Relaxed point defects in HgCd5S12Li12 (Cmm2)

Each is one defect in a periodic cell, named by the atoms that it adds and removes. Nearby atoms may have rearranged, and its site needn't be the most stable one. Unless it was free, the lattice is the bulk crystal's, which may come from another functional.

S in place of one Cd atom (Cd19Hg4Li48S49, charge +1, atomic moments summing to 0.7 μB), loosely relaxed in r2SCAN+rVV10:
120
Lattice="8.0756 -8.1269 0 -8.0756 -8.1269 0 0 0 -17.5679" pbc="T T T"
S 2.085 -12.492 -16.217
S -6.117 -7.824 -16.219
S -1.956 -12.204 -16.063
S -2.07 -8.112 -16.068
S 2.002 -8.236 -16.043
S 5.945 -8.107 -16.029
S -1.898 -4.079 -16.034
S 2.038 -3.954 -16.046
S -6.055 -6.095 -15.096
Cd 2.014 -10.288 -14.553
Cd -2.019 -10.157 -14.582
Cd 6.055 -10.159 -14.558
Cd -6.055 -10.028 -14.554
Cd 2.019 -6.095 -14.602
Cd -1.979 -14.196 -14.496
Cd -2.056 -6.117 -14.504
S 0.002 -10.194 -13.03
S 4.027 -10.191 -13.026
S -4.042 -10.12 -13.029
S 0.023 -6.094 -13.018
S 4.012 -6.095 -13.015
S 0.007 -1.997 -13.027
S -0.072 -14.229 -12.91
S -3.972 -6.086 -12.919
Li 0.014 -8.135 -11.852
Li 4.021 -4.053 -11.851
Li -0.025 -12.205 -11.802
Li -4.022 -8.108 -11.802
Li 4.02 -8.134 -11.846
Li 8.051 -8.117 -11.794
Li -4.023 -4.073 -11.794
Li 0.015 -4.055 -11.848
Li 2.013 -14.221 -11.61
Li -2.023 -10.156 -11.461
Li 6.052 -10.159 -11.454
Li 2.018 -6.094 -11.47
Li 2.01 -10.181 -11.434
Li -6.055 -10.134 -11.435
Li -2.001 -6.092 -11.437
Li 6.041 -6.097 -11.424
S -2.044 -12.172 -10.297
S 2.017 -12.22 -10.31
S -6.06 -8.095 -10.311
S -2 -8.14 -10.299
S 2.013 -8.134 -10.315
S 6.031 -8.145 -10.292
S 2.018 -4.055 -10.315
S -1.999 -4.048 -10.296
Cd 0 -16.252 -8.746
Cd -0.001 -12.187 -8.747
Cd 4.033 -12.192 -8.745
Cd -4.043 -8.129 -8.747
Cd 0.007 -8.127 -8.729
Cd 4.016 -8.127 -8.728
Cd 0.014 -4.064 -8.73
Cd 4.022 -4.062 -8.727
S -0.015 -14.22 -7.162
S -4.039 -10.155 -7.153
S 0 -10.16 -7.154
S 4.032 -10.162 -7.154
S -4.024 -6.096 -7.161
S 0.004 -2.028 -7.155
S 0.013 -6.095 -7.148
S 4.023 -6.095 -7.148
Li -6.055 -10.154 -5.88
Li -2.019 -10.158 -5.877
Li 2.016 -10.162 -5.879
Li -6.057 -6.095 -5.913
Li -2.008 -6.095 -5.884
Li 2.018 -6.095 -5.853
Li 6.046 -6.094 -5.884
Li -2.019 -2.032 -5.888
Li -0.002 -16.25 -5.775
Li -0.014 -12.193 -5.778
Li -4.024 -8.123 -5.778
Li 4.033 -8.133 -5.76
Li -4.036 -4.067 -5.775
Li 0.005 -4.056 -5.761
Li 0.011 -8.132 -5.749
Li 4.028 -4.058 -5.748
S -2.034 -12.184 -4.39
S 2.011 -12.191 -4.414
S -6.049 -8.126 -4.415
S -2.001 -8.133 -4.39
S 2.023 -8.133 -4.372
S 6.061 -8.132 -4.396
S -2.021 -4.057 -4.396
S 2.016 -4.057 -4.372
Li -0.008 -12.173 -3.1
Li 4.019 -12.177 -3.081
Li -8.054 -8.14 -3.079
Li -4.027 -8.145 -3.102
Li 4.051 -8.122 -3.065
Li -0.011 -4.069 -3.065
Li 0.01 -8.13 -3.011
Li -6.055 -6.095 -3.005
Li -2.008 -6.098 -2.977
Li 6.05 -6.092 -2.975
Li 4.03 -4.06 -3.012
Li -2.017 -2.032 -2.953
Li -2.017 -10.159 -2.928
Li 2.013 -10.173 -2.949
Li -6.048 -10.144 -2.95
Li 2.02 -6.095 -2.924
S 0.011 -14.218 -1.701
S -4.044 -6.1 -1.705
S 0.014 -10.194 -1.617
S 4.027 -10.155 -1.629
S -4.049 -10.125 -1.62
S -0.008 -6.075 -1.626
S 4.048 -6.115 -1.627
S 0.015 -2.035 -1.627
Hg 7.683 -8.103 -0.181
Hg -3.639 -4.09 -0.184
Cd -0.094 -12.235 -0.119
Cd -3.935 -8.083 -0.123
Hg -3.997 -12.202 -0.017
Hg -0.029 -8.115 -0.018
Cd 3.955 -8.123 -0.048
Cd 0.089 -4.067 -0.049

Li in place of one S atom (Cd20Hg4Li49S47, charge +1), loosely relaxed in r2SCAN+rVV10:
120
Lattice="8.0756 -8.1269 0 -8.0756 -8.1269 0 0 0 -17.5679" pbc="T T T"
Hg -7.056 -8.106 -17.169
S 2.016 -12.14 -16.172
S -2.185 -8.127 -16.15
S 2.061 -8.132 -16.152
S 2.017 -4.122 -16.178
S -1.985 -12.159 -16.093
S 6.263 -8.127 -16.143
S -1.987 -4.096 -16.095
Cd 2.077 -14.075 -14.669
Cd 5.86 -10.177 -14.697
Cd 5.864 -6.079 -14.695
Cd -2.014 -10.115 -14.618
Cd 1.979 -10.125 -14.625
Cd -2.016 -6.138 -14.619
Cd 1.979 -6.139 -14.628
Cd 2.077 -2.236 -14.626
Li 7.999 -8.134 -14.535
S 0.003 -14.329 -13.153
S -4.07 -10.114 -13.066
S -4.078 -6.144 -13.079
S -0.001 -1.931 -13.146
S -0.018 -10.179 -13.04
S 3.992 -10.167 -13.024
S -0.017 -6.075 -13.042
S 3.991 -6.087 -13.026
Li -0.014 -12.251 -11.901
Li -4.061 -12.164 -11.865
Li -0.001 -8.127 -11.871
Li -4.065 -4.094 -11.873
Li -0.016 -4.007 -11.894
Li -4.049 -8.125 -11.812
Li 3.986 -8.126 -11.847
Li -0.001 0 -11.695
Li -1.983 -10.165 -11.484
Li 1.977 -10.174 -11.472
Li -6.045 -10.121 -11.49
Li 5.97 -10.139 -11.505
Li -6.047 -6.132 -11.504
Li -1.987 -6.092 -11.491
Li 1.977 -6.081 -11.474
Li 5.973 -6.119 -11.509
S -2.026 -12.213 -10.371
S 1.996 -12.226 -10.36
S -2.028 -4.047 -10.372
S 1.996 -4.031 -10.358
S -6.071 -8.124 -10.296
S -2.031 -8.127 -10.35
S 2.003 -8.127 -10.338
S 6.049 -8.128 -10.33
Cd -0.018 -12.203 -8.752
Cd 4.023 -12.188 -8.763
Cd -0.021 -4.052 -8.751
Cd 4.026 -4.068 -8.761
Cd -4.025 -8.126 -8.727
Cd -0.015 -8.127 -8.747
Cd 4.014 -8.127 -8.738
Cd 8.051 -8.126 -8.693
S -0.005 -14.214 -7.157
S -4.029 -10.169 -7.18
S 0 -10.164 -7.189
S 4.049 -10.162 -7.182
S -4.028 -6.085 -7.179
S 0 -6.091 -7.187
S 4.049 -6.092 -7.181
S -0.005 -2.039 -7.157
Li -6.049 -10.16 -5.874
Li -2.012 -10.164 -5.872
Li 2.025 -10.16 -5.886
Li -6.049 -6.094 -5.874
Li -2.011 -6.09 -5.871
Li 2.024 -6.094 -5.886
Li -4.023 -12.194 -5.752
Li -4.035 -8.127 -5.762
Li 0.005 -8.127 -5.762
Li 4.052 -8.127 -5.757
Li 6.059 -6.097 -5.842
Li -4.022 -4.06 -5.752
Li -2.016 -2.03 -5.841
Li 0.003 -12.182 -5.746
Li -8.071 -8.127 -5.703
Li 0.003 -4.072 -5.745
S -2.009 -12.196 -4.378
S 2.033 -12.184 -4.407
S -6.048 -8.127 -4.399
S -2.01 -8.127 -4.413
S 2.022 -8.127 -4.411
S 6.07 -8.127 -4.379
S -2.008 -4.056 -4.378
S 2.033 -4.069 -4.406
Li -4.024 -8.126 -3.079
Li 4.044 -8.127 -3.073
Li 0.03 -12.254 -3.036
Li 4.042 -12.174 -3.036
Li 0.004 -8.126 -3.033
Li 4.041 -4.077 -3.036
Li 0.03 -3.995 -3.034
Li -1.966 -14.25 -2.87
Li 2.013 -14.218 -2.942
Li -2.008 -10.159 -2.939
Li 2.017 -10.155 -2.938
Li -8.062 -8.126 -2.91
Li -2.007 -6.093 -2.939
Li 2.017 -6.098 -2.938
Li -1.964 -2.001 -2.867
Li 2.012 -2.033 -2.939
S 0.065 -14.274 -1.56
S -0.003 -10.175 -1.646
S -4.045 -10.121 -1.638
S 4.049 -10.13 -1.64
S -4.045 -6.129 -1.641
S -0.003 -6.076 -1.644
S 4.048 -6.123 -1.639
S 0.068 -1.971 -1.554
Hg -3.959 -12.188 -0.105
Cd -0.023 -12.231 -0.119
Hg -0.057 -8.126 -0.065
Cd 4.162 -8.127 -0.052
Hg -3.967 -4.063 -0.104
Cd -0.026 -4.017 -0.12
Cd -4.244 -8.124 -0.043

Li in place of one S atom (Cd20Hg4Li49S47, charge +3), loosely relaxed in r2SCAN+rVV10:
120
Lattice="8.0756 -8.1269 0 -8.0756 -8.1269 0 0 0 -17.5679" pbc="T T T"
S -1.917 -4.047 -16.196
S -1.904 -12.241 -16.065
S 2.012 -12.122 -16.139
S 5.891 -8.242 -16.051
S 1.938 -8.115 -16.068
S 2.133 -4.115 -16.144
S -2.054 -8.128 -15.962
Cd -1.967 -10.234 -14.521
Cd 2.053 -10.094 -14.535
Cd 2.036 -6.122 -14.545
Cd 6.036 -6.108 -14.528
Cd -1.974 -6.028 -14.548
Cd -1.969 -2.2 -14.455
Cd 2.025 -13.687 -14.258
Cd 2.076 -2.559 -14.273
S -0.004 -14.255 -13
S 0.045 -10.186 -12.989
S 4.07 -10.169 -13.002
S -3.984 -10.14 -12.969
S -3.997 -6.072 -12.998
S 4.045 -6.072 -12.996
S 0.026 -6.03 -13.005
S 0.045 -2.003 -12.978
Li -3.977 -12.185 -11.756
Li 0.002 -12.206 -11.764
Li -8.01 -8.12 -11.751
Li -4.019 -8.102 -11.787
Li 0.028 -8.107 -11.842
Li 4.068 -8.119 -11.809
Li -3.987 -4.049 -11.747
Li 0.024 -4.035 -11.738
Li -2.013 -14.21 -11.408
Li -1.953 -10.155 -11.393
Li 2.03 -10.152 -11.427
Li -1.952 -6.065 -11.413
Li 2.045 -6.085 -11.439
Li -2.003 -2.019 -11.381
Li -5.97 -10.14 -11.323
Li -6.007 -6.099 -11.332
S -1.985 -12.186 -10.283
S 2.051 -12.174 -10.305
S -6.018 -8.116 -10.264
S -1.979 -8.105 -10.32
S 2.048 -8.115 -10.327
S 6.087 -8.11 -10.302
S 2.057 -4.07 -10.298
S -1.983 -4.048 -10.28
Cd -4.004 -12.183 -8.705
Cd 0.038 -12.168 -8.713
Cd -8.059 -8.116 -8.706
Cd -3.972 -8.112 -8.716
Cd 0.045 -8.109 -8.732
Cd 4.049 -8.104 -8.729
Cd 0.044 -4.062 -8.702
Cd -4.01 -4.036 -8.708
S 0.039 -14.203 -7.157
S -4.002 -10.145 -7.157
S 0.051 -10.137 -7.154
S 4.067 -10.132 -7.154
S -4 -6.074 -7.156
S 0.049 -2.023 -7.153
S 0.049 -6.09 -7.145
S 4.061 -6.082 -7.145
Li -1.983 -14.2 -5.915
Li -6.015 -10.152 -5.877
Li -1.976 -10.141 -5.911
Li 2.062 -10.132 -5.871
Li -6.02 -6.08 -5.912
Li -1.979 -6.078 -5.907
Li 2.055 -6.084 -5.859
Li -1.977 -2.016 -5.923
Li -4.017 -12.168 -5.759
Li 0.047 -12.179 -5.78
Li -8.033 -8.113 -5.774
Li -3.999 -8.11 -5.798
Li 0.051 -8.117 -5.761
Li 4.081 -8.108 -5.767
Li 0.043 -4.053 -5.755
Li -4.005 -4.04 -5.763
S -1.986 -12.162 -4.415
S 2.064 -12.168 -4.369
S -6.03 -8.129 -4.414
S -1.983 -8.111 -4.406
S 2.078 -8.116 -4.371
S 6.122 -8.1 -4.4
S -1.991 -4.036 -4.41
S 2.041 -4.035 -4.357
Li -4.027 -8.181 -3.176
Li -4 -12.184 -3.074
Li 0.018 -12.045 -3.133
Li -8.009 -8.132 -3.057
Li 0.047 -8.096 -3.073
Li 4.117 -8.114 -3.094
Li -5.949 -6.11 -3.073
Li -3.977 -4.021 -3.053
Li -0.005 -3.995 -3.064
Li -1.973 -2.005 -3.059
Li -1.932 -14.173 -3.048
Li -2.004 -10.14 -3.006
Li -1.964 -6.068 -3.032
Li 2.076 -6.077 -2.956
Li 2.079 -10.121 -2.927
Li 1.98 -2.012 -2.922
S 0.166 -14.097 -1.712
S -4.046 -10.154 -1.663
S 0.005 -10.093 -1.663
S -3.984 -6.136 -1.702
S 0.032 -6.074 -1.673
S 4.154 -6.103 -1.663
S 4.125 -10.14 -1.571
S -0.062 -1.965 -1.535
Cd -3.493 -8.15 -0.33
Hg 7.39 -7.511 -0.177
Li -2.016 -2.076 -0.151
Hg -3.849 -12.193 -0.083
Cd 0.005 -12.038 -0.102
Cd 3.782 -8.036 -0.102
Cd 0.185 -4.113 -0.117
Hg -0.064 -8.04 -0.047
Hg -4.077 -4.282 -0.04

Li in place of one S atom (Cd20Hg4Li49S47, charge -1), loosely relaxed in r2SCAN+rVV10:
120
Lattice="8.0756 -8.1269 0 -8.0756 -8.1269 0 0 0 -17.5679" pbc="T T T"
Hg 3.884 -12.201 -17.527
Cd 4.251 -8.158 -17.516
Hg -0.002 -8.135 -17.513
Hg 4.015 -4.326 -17.409
S 6.411 -8.097 -16.257
S -2.162 -8.104 -16.109
S 2.097 -8.093 -16.077
S -2.088 -4.028 -16.051
S -1.99 -12.182 -16.029
S 1.919 -3.713 -16.035
S 1.93 -12.447 -15.946
Cd 1.999 -5.942 -14.664
Cd 2.007 -10.248 -14.642
Cd -2.114 -10.135 -14.563
Cd 6.102 -10.008 -14.641
Cd -6.098 -9.368 -14.554
Cd -6.089 -6.667 -14.608
Cd 6.109 -6.217 -14.615
Cd -2.109 -6.07 -14.559
S -0.024 -10.11 -13.056
S 4.033 -10.114 -13.06
S -0.009 -6.077 -13.063
S 4.017 -6.069 -13.074
S -4.054 -10.152 -12.959
S -0.041 -2.034 -12.968
S -0.046 -14.161 -12.945
S -4.043 -6.04 -12.941
Li -0.036 -12.125 -11.851
Li 4.025 -12.127 -11.855
Li -0.025 -8.095 -11.866
Li 4.017 -8.092 -11.878
Li -0.027 -4.063 -11.856
Li 4.019 -4.061 -11.86
Li -4.046 -8.099 -11.838
Li 8.034 -8.1 -11.847
Li -2.016 -14.184 -11.489
Li 1.987 -14.178 -11.506
Li -2.07 -10.125 -11.483
Li 2.006 -10.118 -11.534
Li 6.058 -10.129 -11.504
Li -2.07 -6.063 -11.474
Li 2.007 -6.081 -11.533
Li 1.988 -2.028 -11.508
S -2.039 -12.156 -10.292
S 2 -12.136 -10.311
S -6.078 -8.104 -10.309
S -2.013 -8.096 -10.297
S 2.003 -8.1 -10.328
S 6.019 -8.097 -10.304
S 2.001 -4.066 -10.31
S -2.035 -4.03 -10.294
Cd -4.056 -8.109 -8.754
Cd -0.014 -12.177 -8.737
Cd 4.014 -12.167 -8.741
Cd 0 -8.117 -8.739
Cd 4.01 -8.118 -8.741
Cd 8.051 -8.105 -8.744
Cd 4.014 -4.055 -8.74
Cd -0.016 -4.048 -8.739
S -4.036 -10.139 -7.161
S -4.045 -6.081 -7.156
S -0.014 -2.011 -7.151
S -0.009 -14.208 -7.14
S 0.002 -10.14 -7.142
S 4.035 -10.138 -7.142
S 0.002 -6.089 -7.149
S 4.043 -6.091 -7.148
Li 2.014 -14.205 -5.859
Li -6.059 -10.141 -5.903
Li -2.023 -10.141 -5.857
Li -2.022 -6.086 -5.87
Li 2.025 -6.095 -5.867
Li -2.021 -14.212 -5.84
Li -4.029 -12.179 -5.753
Li 2.021 -10.141 -5.848
Li 6.054 -10.145 -5.841
Li 0.005 -4.053 -5.761
Li -0.003 -12.173 -5.745
Li 4.041 -12.177 -5.748
Li -4.046 -8.111 -5.745
Li -0.003 -8.115 -5.725
Li 4.042 -8.116 -5.724
Li 8.061 -8.114 -5.693
S -2.036 -12.164 -4.394
S 2.029 -12.148 -4.403
S -6.072 -8.109 -4.386
S -2.024 -8.125 -4.379
S 2.013 -8.122 -4.369
S -2.01 -4.06 -4.413
S 2.041 -4.089 -4.431
S 6.052 -8.125 -4.345
Li 0.031 -4.088 -3.06
Li 2.011 -2.058 -3.077
Li 0 -12.154 -3.048
Li 4.058 -12.148 -3.016
Li 4.03 -8.163 -2.999
Li -4.065 -8.122 -3.033
Li -0.01 -8.14 -2.972
Li 4.031 -4.081 -2.979
Li 1.998 -14.163 -2.934
Li -2.038 -10.161 -2.89
Li 2.016 -10.148 -2.875
Li -1.993 -6.077 -2.949
Li 2.01 -6.109 -2.912
Li 6.036 -6.073 -2.918
Li -1.984 -2.064 -2.877
Li 8.059 -8.131 -2.837
S -0.048 -14.1 -1.69
S -3.997 -6.041 -1.704
S 0.058 -2.169 -1.68
S -4.076 -10.177 -1.616
S -0.014 -10.16 -1.592
S 4.044 -10.152 -1.589
S 0.001 -6.104 -1.616
S 4.012 -6.129 -1.608
Li 1.997 -2.143 -0.321
Cd -4.147 -8.023 -0.067
Cd 0 -12.206 -0.021
Hg -6.871 -7.766 -0.035
Cd -0.142 -4.123 -0.021

Li in place of one S atom (Cd20Hg4Li49S47, charge +2, atomic moments summing to 0.5 μB), loosely relaxed in r2SCAN+rVV10:
120
Lattice="8.0756 -8.1269 0 -8.0756 -8.1269 0 0 0 -17.5679" pbc="T T T"
Hg -7.372 -7.96 -17.407
S 6.215 -8.147 -16.203
S 2.001 -12.112 -16.148
S 2.056 -8.094 -16.09
S 2.115 -4.081 -16.147
S -1.92 -3.949 -16.149
S -1.935 -12.184 -16.039
S -2.037 -8.075 -16.023
Cd -1.995 -10.152 -14.552
Cd 2.038 -10.088 -14.567
Cd 6.056 -6.15 -14.601
Cd 2.038 -6.094 -14.567
Cd -1.985 -5.979 -14.585
Cd 6.05 -10.066 -14.526
Cd 1.998 -13.803 -14.379
Cd 2.004 -2.404 -14.378
S -0.005 -14.241 -13.001
S 0.024 -10.156 -13.012
S 4.046 -10.161 -13.001
S -4.033 -10.112 -13.011
S -4.025 -6.082 -13.041
S 4.062 -6.076 -13.021
S 0.016 -6.04 -13.025
S 0.006 -1.99 -12.982
Li -4.004 -12.166 -11.812
Li -0.013 -12.184 -11.8
Li -8.042 -8.11 -11.759
Li -4.046 -8.094 -11.799
Li 0.017 -8.098 -11.848
Li 4.043 -8.112 -11.823
Li -4.014 -4.059 -11.79
Li -0.003 -4.035 -11.78
Li -1.981 -6.071 -11.454
Li 2.035 -6.075 -11.464
Li 2.019 -14.216 -11.384
Li -6.033 -10.124 -11.373
Li -1.981 -10.138 -11.437
Li 2.017 -10.14 -11.447
Li 6.034 -10.147 -11.408
Li 6.036 -6.074 -11.438
S -2.007 -12.169 -10.304
S 2.029 -12.169 -10.312
S -6.037 -8.102 -10.268
S -2.002 -8.101 -10.325
S 2.03 -8.103 -10.324
S 6.072 -8.104 -10.304
S -2.009 -4.057 -10.295
S 2.037 -4.054 -10.313
Cd -0.001 -16.23 -8.703
Cd -4.027 -12.183 -8.72
Cd 0.012 -12.173 -8.718
Cd 4.04 -12.175 -8.718
Cd -3.995 -8.115 -8.717
Cd 0.019 -8.115 -8.735
Cd 4.038 -8.107 -8.73
Cd 0.021 -4.059 -8.72
S -4.012 -10.15 -7.156
S 0.03 -10.14 -7.157
S 4.053 -10.14 -7.163
S -4.018 -6.08 -7.154
S 0.031 -6.09 -7.157
S 4.063 -6.083 -7.152
S 0.03 -2.023 -7.161
S 0.026 -14.198 -7.145
Li -1.991 -14.204 -5.873
Li -6.032 -10.15 -5.881
Li -1.991 -10.147 -5.884
Li 2.048 -10.139 -5.862
Li -6.031 -6.077 -5.873
Li -1.993 -6.087 -5.896
Li 2.048 -6.087 -5.871
Li -1.995 -2.017 -5.915
Li -4.009 -12.179 -5.754
Li 0.037 -12.166 -5.751
Li -4.026 -8.116 -5.776
Li 0.033 -8.115 -5.753
Li 4.065 -8.115 -5.756
Li 0.03 -4.053 -5.764
Li -4.012 -4.046 -5.756
Li -8.052 -8.114 -5.74
S -1.985 -12.179 -4.384
S 2.071 -12.157 -4.375
S -6.055 -8.121 -4.389
S -2.002 -8.12 -4.402
S 2.056 -8.125 -4.375
S 6.092 -8.114 -4.395
S -1.993 -4.052 -4.407
S 2.04 -4.052 -4.391
Li -4.017 -12.188 -3.062
Li 0.053 -12.172 -3.07
Li -4.043 -8.146 -3.137
Li 0.023 -8.144 -3.05
Li 4.087 -8.111 -3.06
Li 0.019 -4.063 -3.066
Li -1.967 -2.019 -3.057
Li 2.025 -14.202 -2.982
Li -2 -10.155 -2.966
Li -8.064 -8.116 -2.969
Li -1.999 -6.09 -2.995
Li 2.029 -6.094 -2.957
Li -3.984 -4.019 -3.031
Li 1.996 -2.032 -2.961
Li -1.979 -14.215 -2.945
Li 2.081 -10.132 -2.895
S -4.055 -10.136 -1.653
S -4.032 -6.106 -1.671
S -0.006 -6.119 -1.668
S 4.056 -6.07 -1.669
S 0.052 -14.204 -1.628
S 0.014 -10.155 -1.641
S 4.166 -10.108 -1.552
S 0.006 -2.052 -1.58
Cd -3.722 -8.131 -0.225
Li -1.896 -1.93 -0.174
Hg -3.843 -12.185 -0.08
Cd -0.028 -12.184 -0.103
Cd 0.142 -4.18 -0.097
Hg 0.032 -8.145 -0.04
Cd 4.045 -7.966 -0.022
Hg -4.03 -4.199 -0.014

Li in place of one Cd atom (Cd19Hg4Li49S48, charge -1), loosely relaxed in r2SCAN+rVV10:
120
Lattice="8.0756 -8.1269 0 -8.0756 -8.1269 0 0 0 -17.5679" pbc="T T T"
Hg 3.922 -12.189 -17.528
Hg -7.961 -8.125 -17.528
S -1.975 -12.193 -16.108
S -2.054 -8.122 -16.11
S 2.055 -8.141 -16.095
S 6.046 -8.123 -16.119
S -2.001 -4.065 -16.12
S 1.972 -4.046 -16.095
S 1.956 -12.319 -16.005
S -6.004 -7.998 -16.005
Cd -1.94 -14.231 -14.587
Cd -2.018 -10.157 -14.605
Cd 2.019 -10.225 -14.631
Cd -6.056 -10.093 -14.631
Cd -2.094 -6.087 -14.588
Cd 2.017 -6.095 -14.598
Cd -2.018 -2.032 -14.613
Li -6.057 -6.095 -14.516
S 0.025 -14.222 -13.023
S -4.039 -10.176 -13.021
S 0.001 -10.141 -13.021
S 4.038 -10.145 -13.023
S -4.063 -6.096 -13.02
S -0.009 -6.096 -13.039
S 4.047 -6.094 -13.038
S 0.001 -2.046 -13.025
Li 0.011 -12.199 -11.892
Li -8.067 -8.117 -11.893
Li -4.044 -8.119 -11.89
Li -0.011 -8.111 -11.857
Li 4.051 -8.112 -11.86
Li -4.044 -4.073 -11.89
Li -0.011 -4.078 -11.861
Li 4.05 -4.079 -11.856
Li -6.056 -6.096 -11.569
Li -1.938 -14.221 -11.53
Li -2.018 -10.159 -11.495
Li 2.02 -10.154 -11.502
Li -2.096 -6.096 -11.53
Li 2.019 -6.095 -11.519
Li -2.017 -2.032 -11.498
Li 2.019 -2.036 -11.502
S -2.021 -12.193 -10.317
S 2.019 -12.193 -10.326
S -6.056 -8.124 -10.326
S -2.017 -8.125 -10.318
S 2.02 -8.12 -10.322
S 6.056 -8.125 -10.32
S -2.017 -4.065 -10.319
S 2.018 -4.069 -10.321
Cd 0.006 -12.193 -8.762
Cd 4.033 -12.192 -8.76
Cd -8.071 -8.125 -8.76
Cd -4.043 -8.124 -8.761
Cd 0 -8.126 -8.753
Cd 4.041 -8.126 -8.754
Cd -0.002 -4.063 -8.754
Cd 4.039 -4.063 -8.753
S -0.001 -14.222 -7.163
S -4.039 -10.157 -7.163
S 0.001 -10.16 -7.164
S 4.037 -10.16 -7.163
S -4.038 -6.095 -7.163
S 0.001 -6.095 -7.161
S 4.036 -6.094 -7.161
S 0 -2.03 -7.163
Li -6.057 -10.156 -5.869
Li -2.019 -10.158 -5.871
Li 2.019 -10.161 -5.87
Li -6.057 -6.095 -5.868
Li -2.019 -6.095 -5.868
Li 2.018 -6.095 -5.869
Li 6.056 -6.095 -5.869
Li -2.019 -2.031 -5.87
Li 0 -12.191 -5.759
Li -4.039 -8.126 -5.758
Li -0.001 -8.128 -5.75
Li 4.037 -8.128 -5.76
Li 0 -4.062 -5.759
Li 4.037 -4.062 -5.751
Li 8.074 -8.126 -5.748
Li -4.038 -4.064 -5.748
S -2.023 -12.189 -4.404
S 2.022 -12.19 -4.403
S -6.061 -8.126 -4.403
S -2.016 -8.127 -4.403
S 2.015 -8.127 -4.406
S 6.057 -8.127 -4.403
S -2.02 -4.062 -4.403
S 2.021 -4.062 -4.405
Li 4.035 -8.133 -3.053
Li 0.002 -4.056 -3.052
Li -0.004 -16.247 -2.992
Li -4.04 -12.186 -3.006
Li -0.001 -12.198 -3.045
Li -4.038 -8.117 -3.045
Li 0.001 -8.13 -3.004
Li -4.035 -4.069 -2.993
Li 2.018 -14.221 -2.921
Li -2.019 -10.158 -2.927
Li 2.02 -10.16 -2.93
Li -2.018 -6.094 -2.925
Li 2.018 -6.095 -2.936
Li 6.056 -6.095 -2.926
Li -2.019 -2.031 -2.925
Li 2.016 -2.029 -2.93
S -0.006 -14.208 -1.65
S 0.002 -10.176 -1.652
S 4.037 -10.151 -1.654
S -4.041 -10.139 -1.654
S -4.033 -6.107 -1.651
S 0.005 -6.081 -1.656
S 4.032 -6.108 -1.658
S 0 -2.038 -1.651
Cd 4.05 -8.131 -0.071
Cd -0.013 -4.058 -0.07
Hg -4.036 -12.185 -0.009
Cd 0.06 -12.195 -0.04
Cd -4.099 -8.121 -0.04
Hg -0.006 -8.13 -0.008
